Relaxed crystal structures

YAl3N4 (Cm), relaxed in LDA:
{"group": "Cm", "cell": {"a": 11.723, "b": 3.247, "c": 5.694, "beta": 118.64}, "sites": [["Y", "2a", 0, 0, 0], ["Al", "2a", 0.2357, 0, 0.8865], ["Al", "2a", 0.4963, 0, 0.4846], ["Al", "2a", 0.7508, 0, 0.4147], ["N", "2a", 0.0513, 0, 0.6798], ["N", "2a", 0.3019, 0, 0.2881], ["N", "2a", 0.572, 0, 0.2665], ["N", "2a", 0.7873, 0, 0.7848]]}
